Relaxed crystal structures

CsIO4 (I41/a), relaxed in r2SCAN:
{"group": "I4_1/a", "origin": 2, "cell": {"a": 6.216, "c": 13.467}, "sites": [["Cs", "4b", 0, 0.25, 0.625], ["I", "4a", 0, 0.25, 0.125], ["O", "16f", 0.1168, 0.046, 0.2]]}

KIO4 (P2/c), relaxed in r2SCAN:
{"group": "P2/c", "cell": {"a": 5.775, "b": 6.678, "c": 5.027, "beta": 86.62}, "sites": [["K", "2f", 0.5, 0.6595, 0.25], ["I", "2e", 0, 0.1431, 0.25], ["O", "4g", 0.1741, 0.9143, 0.4143], ["O", "4g", 0.2184, 0.3133, 0.342]]}

CsIO4 (P4/nbm), relaxed in r2SCAN:
{"group": "P4/nbm", "origin": 2, "cell": {"a": 7.059, "c": 5.402}, "sites": [["Cs", "2a", 0.25, 0.25, 0], ["I", "2d", 0.75, 0.25, 0.5], ["O", "8m", 0.1071, 0.8929, 0.3041]]}

CsIO4 (I41/amd), relaxed in r2SCAN:
{"group": "I4_1/amd", "origin": 2, "cell": {"a": 5.991, "c": 14.777}, "sites": [["Cs", "4a", 0, 0.75, 0.125], ["I", "4b", 0, 0.25, 0.375], ["O", "16h", 0, 0.0057, 0.307]]}
